Relaxed structures: Os(0001) on TaN(110) (rock salt structure)

The metal film is strained to fit the substrate, and the learned potential PET-MAD placed it. DFT then relaxed the substrate's upper half and the film's two nearest planes, with the rest of the film rigid.

The substrate's slab alone (42 N and 42 Ta atoms), relaxed in r2SCAN+rVV10:
84
Lattice="3.1021 8.7741 0 -9.3063 4.387 0 0 0 27.566" pbc="T T F"
N -3.102 2.274 5.5
N 0 2.274 5.5
N -6.204 6.661 5.5
N -3.102 6.661 5.5
N 0 6.661 5.5
N -6.204 11.048 5.5
N -3.102 11.048 5.5
Ta 0 0.008 5.679
Ta -6.204 4.395 5.679
Ta -3.102 4.395 5.679
Ta 0 4.395 5.679
Ta -6.204 8.782 5.679
Ta -3.102 8.782 5.679
Ta 0 8.782 5.679
Ta -4.653 2.477 6.866
Ta -1.551 2.477 6.866
Ta -7.755 6.864 6.866
Ta -4.653 6.864 6.866
Ta -1.551 6.864 6.866
Ta 1.551 6.864 6.866
Ta -4.653 11.251 6.866
N -7.755 4.756 7.075
N -4.653 4.756 7.075
N -1.551 4.756 7.075
N 1.551 4.756 7.075
N -4.653 9.143 7.075
N -1.551 9.143 7.075
N 1.551 9.143 7.075
Ta 0 0 8.581
N -3.102 2.193 8.581
N 0 2.193 8.581
Ta -6.204 4.387 8.581
Ta -3.102 4.387 8.581
Ta 0 4.387 8.581
N -6.204 6.58 8.581
N -3.102 6.58 8.581
N 0 6.581 8.581
Ta -6.204 8.774 8.581
Ta -3.102 8.774 8.581
Ta 0 8.774 8.581
N -6.204 10.968 8.581
N -3.102 10.968 8.581
Ta -1.566 2.48 10.049
N -4.675 4.663 10.038
Ta -4.636 6.895 10.012
Ta 1.569 6.871 10.036
Ta -4.636 2.382 10.118
N -7.755 4.671 10.131
N 1.574 4.673 10.057
Ta -7.796 6.829 10.085
Ta -1.546 6.86 10.056
N -1.545 9.03 10.129
Ta -4.651 11.248 10.053
N -1.554 4.683 10.151
N -4.649 9.065 10.173
N 1.529 9.061 10.15
N -3.106 2.185 11.641
N 0.006 2.205 11.601
N -6.19 6.661 11.596
N -3.165 6.66 11.581
N 0.055 6.65 11.597
N -3.093 10.95 11.639
N -6.235 11.036 11.6
Ta -3.209 4.487 11.736
Ta 0.081 4.489 11.74
Ta 0.03 0.085 11.85
Ta -6.126 4.462 11.752
Ta -6.283 8.861 11.808
Ta -3.157 8.834 11.932
Ta -0.003 8.818 11.909
Ta -1.532 2.605 13.014
Ta -1.564 6.835 12.992
Ta -4.678 11.383 13.037
Ta -4.639 2.407 13.073
N -1.559 4.588 13.129
Ta -4.687 6.391 13.082
Ta 1.578 6.406 13.089
Ta -7.755 6.812 13.078
N -4.706 8.851 13.067
N 1.568 8.895 13.056
N -7.732 4.621 13.258
N -1.565 8.983 13.27
N -4.651 4.432 13.454
N 1.548 4.441 13.464

The substrate's slab alone (42 N and 42 Ta atoms), relaxed in r2SCAN+rVV10:
84
Lattice="3.1021 8.7741 0 -9.3063 4.387 0 0 0 27.566" pbc="T T F"
N -3.102 2.274 5.5
N 0 2.274 5.5
N -6.204 6.661 5.5
N -3.102 6.661 5.5
N 0 6.661 5.5
N -6.204 11.048 5.5
N -3.102 11.048 5.5
Ta 0 0.008 5.679
Ta -6.204 4.395 5.679
Ta -3.102 4.395 5.679
Ta 0 4.395 5.679
Ta -6.204 8.782 5.679
Ta -3.102 8.782 5.679
Ta 0 8.782 5.679
Ta -4.653 2.477 6.866
Ta -1.551 2.477 6.866
Ta -7.755 6.864 6.866
Ta -4.653 6.864 6.866
Ta -1.551 6.864 6.866
Ta 1.551 6.864 6.866
Ta -4.653 11.251 6.866
N -7.755 4.756 7.075
N -4.653 4.756 7.075
N -1.551 4.756 7.075
N 1.551 4.756 7.075
N -4.653 9.143 7.075
N -1.551 9.143 7.075
N 1.551 9.143 7.075
Ta 0 0 8.581
N -3.102 2.193 8.581
N 0 2.193 8.581
Ta -6.204 4.387 8.581
Ta -3.102 4.387 8.581
Ta 0 4.387 8.581
N -6.204 6.58 8.581
N -3.102 6.58 8.581
N 0 6.581 8.581
Ta -6.204 8.774 8.581
Ta -3.102 8.774 8.581
Ta 0 8.774 8.581
N -6.204 10.968 8.581
N -3.102 10.968 8.581
Ta -4.656 2.455 10.079
Ta -1.554 2.455 10.079
N -7.753 4.664 10.103
N -4.651 4.664 10.103
N -1.549 4.664 10.103
N 1.553 4.664 10.103
Ta -7.758 6.842 10.079
Ta -4.656 6.842 10.079
Ta -1.554 6.842 10.079
Ta 1.548 6.842 10.079
N -4.651 9.052 10.103
N -1.549 9.052 10.103
N 1.553 9.052 10.103
Ta -4.656 11.229 10.079
N -3.102 2.107 11.58
N 0 2.107 11.58
N -6.204 6.494 11.58
N -3.102 6.494 11.58
N 0 6.494 11.58
N -6.204 10.881 11.58
N -3.102 10.881 11.58
Ta -9.303 4.386 11.813
Ta -6.2 4.386 11.813
Ta -3.098 4.386 11.813
Ta 0.004 4.386 11.813
Ta -6.2 8.773 11.813
Ta -3.098 8.773 11.813
Ta 0.004 8.773 11.813
Ta -4.652 2.446 12.994
Ta -1.55 2.446 12.994
Ta -7.754 6.833 12.994
Ta -4.652 6.833 12.994
Ta -1.55 6.833 12.994
Ta 1.552 6.833 12.994
Ta -4.652 11.22 12.994
N -7.753 4.588 13.181
N -4.651 4.588 13.181
N -1.549 4.588 13.181
N 1.553 4.588 13.181
N -4.651 8.975 13.181
N -1.549 8.975 13.181
N 1.553 8.975 13.181

The strained film alone (60 Os atoms), relaxed in r2SCAN+rVV10:
60
Lattice="3.1021 8.7741 0 -9.3063 4.387 0 0 0 27.566" pbc="T T F"
Os -1.199 1.026 15.559
Os -3.474 2.781 15.559
Os -0.992 3.658 15.559
Os -5.749 4.536 15.559
Os 1.489 4.536 15.559
Os -3.267 5.413 15.559
Os -8.024 6.291 15.559
Os -0.786 6.29 15.559
Os -5.542 7.168 15.559
Os 1.696 7.168 15.559
Os -3.061 8.045 15.559
Os -0.579 8.923 15.559
Os -5.335 9.8 15.559
Os -2.854 10.678 15.559
Os -5.129 12.432 15.559
Os -2.759 1.353 17.659
Os -0.277 2.231 17.659
Os -5.034 3.108 17.659
Os -2.552 3.985 17.659
Os -7.308 4.863 17.659
Os -0.07 4.863 17.659
Os -4.827 5.74 17.659
Os -2.345 6.618 17.659
Os -7.102 7.495 17.659
Os 0.137 7.495 17.659
Os -4.62 8.372 17.659
Os 2.618 8.372 17.659
Os -2.138 9.25 17.659
Os -6.895 10.127 17.659
Os -4.413 11.005 17.659
Os -1.208 1.02 19.812
Os -3.483 2.775 19.812
Os -1.001 3.652 19.812
Os -5.758 4.53 19.812
Os 1.481 4.53 19.812
Os -3.276 5.407 19.812
Os -8.033 6.284 19.812
Os -0.794 6.284 19.812
Os -5.551 7.162 19.812
Os 1.687 7.162 19.812
Os -3.069 8.039 19.812
Os -0.588 8.917 19.812
Os -5.344 9.794 19.812
Os -2.862 10.671 19.812
Os -5.137 12.426 19.812
Os -0.312 2.19 21.968
Os -5.068 3.067 21.968
Os -2.587 3.945 21.968
Os -7.343 4.822 21.968
Os -0.105 4.822 21.968
Os -4.862 5.699 21.968
Os -2.38 6.577 21.968
Os -7.137 7.454 21.968
Os 0.102 7.454 21.968
Os -4.655 8.332 21.968
Os 2.583 8.332 21.968
Os -2.173 9.209 21.968
Os -6.93 10.086 21.968
Os 0.309 10.086 21.968
Os -4.448 10.964 21.968
